Relaxed structures: P63/mmc Ho(10-10) on Cmcm InVO4(011)

3 cells of Ho(10-10) on 1 of InVO4(011), with [0001] along [100]; the film is strained by +3.7% and −0.5% in the plane and −1.1% along its normal. The learned potential PET-MAD placed the film on the substrate, for up to three pairs of terminations. DFT then relaxed up to 6 Å on each side of the interface, with the rest of the substrate held and the rest of the film rigid, and the same atoms of each slab alone.

The interface (Ho24In14O56V14), relaxed in r2SCAN+rVV10:
108
Lattice="5.7511 0 0 0 10.7321 0 0 0 43.2" pbc="T T F"
O 5.748 5.44 6.999
O 0.003 0.245 7.081
O 1.383 2.78 7.173
O 4.359 2.771 7.172
V 5.75 1.93 7.668
In 2.875 3.681 8.27
In 0.002 9.443 8.331
V 5.749 5.78 8.539
O 5.745 7.505 8.719
O 1.517 5.099 9.248
O 4.231 5.096 9.249
O 5.748 1.923 9.346
O 2.875 7.787 9.802
O 1.41 10.138 9.765
O 4.34 10.137 9.764
O 2.875 2.272 9.856
V 2.875 9.35 10.351
In 2.874 5.903 10.776
In 5.75 0.582 10.94
V 2.874 2.469 11.492
O 2.874 4.084 11.868
O 2.877 9.427 12.002
O 1.405 1.71 12.121
O 4.345 1.712 12.121
O 1.481 6.748 12.283
O 4.269 6.746 12.282
O 0.001 4.409 12.432
O 0.001 9.783 12.43
V 0 5.993 12.916
In 0 2.563 13.501
In 2.876 7.929 13.501
V 0 9.865 14.087
O 0 0.725 14.582
O 0 6.094 14.579
O 1.476 9.095 14.691
O 4.275 9.095 14.691
O 1.4 3.44 14.917
O 4.351 3.44 14.917
O 2.876 1.078 15.026
O 2.876 6.441 15.029
V 2.876 2.669 15.521
In 0 4.605 16.107
In 2.876 9.971 16.107
V 2.876 6.541 16.692
O 2.876 2.77 17.185
O 2.876 8.133 17.187
O 1.4 5.771 17.296
O 4.351 5.771 17.296
O 1.476 0.116 17.523
O 4.275 0.116 17.523
O 0 3.117 17.634
O 0 8.486 17.632
V 0 10.078 18.127
In 2.876 1.282 18.712
In 0 6.648 18.712
V 0 3.218 19.298
O 4.196 2.593 19.831
O 0.072 10.178 19.774
O 1.38 2.337 19.866
O 0.135 4.818 19.926
O 3.159 5.424 19.971
O 1.531 7.551 20.203
O 4.544 7.686 20.168
O 2.91 10.656 20.355
V 3.088 6.901 20.723
In 2.728 3.655 21.116
In 0.286 8.849 21.388
O 5.028 0.875 21.854
V 3.324 10.696 21.978
In 0.31 4.606 22.435
O 3.22 6.614 22.453
O 4.202 3.34 22.722
O 4.306 9.343 22.673
O 1.762 9.729 22.767
O 0.22 7.351 22.96
V 5.167 1.789 23.27
O 0.96 2.489 23.364
O 3.243 1.036 23.584
V 4.663 6.558 23.89
Ho 1.883 6.713 24.276
In 0.111 9.978 24.293
Ho 2.761 3.065 24.431
O 3.477 5.171 24.823
Ho 2.929 9.969 24.794
O 3.533 7.897 25.072
O 4.752 2.616 25.285
O 0.148 6.388 25.577
Ho 5.049 4.532 26.284
Ho 5.445 1.094 26.57
Ho 5.085 8.078 26.619
Ho 2.455 1.159 28.644
Ho 2.298 4.702 28.689
Ho 2.306 8.379 28.811
Ho 5.224 2.943 29.686
Ho 5.213 10.063 29.726
Ho 5.142 6.495 29.771
Ho 2.319 2.943 31.747
Ho 2.319 6.52 31.747
Ho 2.319 10.097 31.747
Ho 5.197 1.157 32.822
Ho 5.197 4.734 32.822
Ho 5.197 8.311 32.822
Ho 2.317 1.149 34.804
Ho 2.317 4.726 34.804
Ho 2.317 8.303 34.804
Ho 5.19 2.941 35.883
Ho 5.19 6.518 35.883
Ho 5.19 10.095 35.883

The strained slab of P63/mmc Ho(10-10) alone (Ho24), relaxed in r2SCAN+rVV10:
24
Lattice="5.7511 0 0 0 10.7321 0 0 0 24" pbc="T T F"
Ho 2.36 3.354 6.995
Ho 2.36 6.931 6.995
Ho 2.36 10.508 6.995
Ho 5.236 1.565 8.041
Ho 5.236 5.142 8.041
Ho 5.236 8.72 8.041
Ho 2.36 1.565 9.91
Ho 2.36 5.143 9.91
Ho 2.36 8.72 9.91
Ho 5.236 3.354 11.002
Ho 5.236 6.931 11.002
Ho 5.236 10.508 11.002
Ho 2.362 3.353 13.074
Ho 2.362 6.931 13.074
Ho 2.362 10.508 13.074
Ho 5.24 1.568 14.148
Ho 5.24 5.145 14.148
Ho 5.24 8.722 14.148
Ho 2.361 1.56 16.131
Ho 2.361 5.137 16.131
Ho 2.361 8.714 16.131
Ho 5.234 3.352 17.209
Ho 5.234 6.929 17.209
Ho 5.234 10.506 17.209
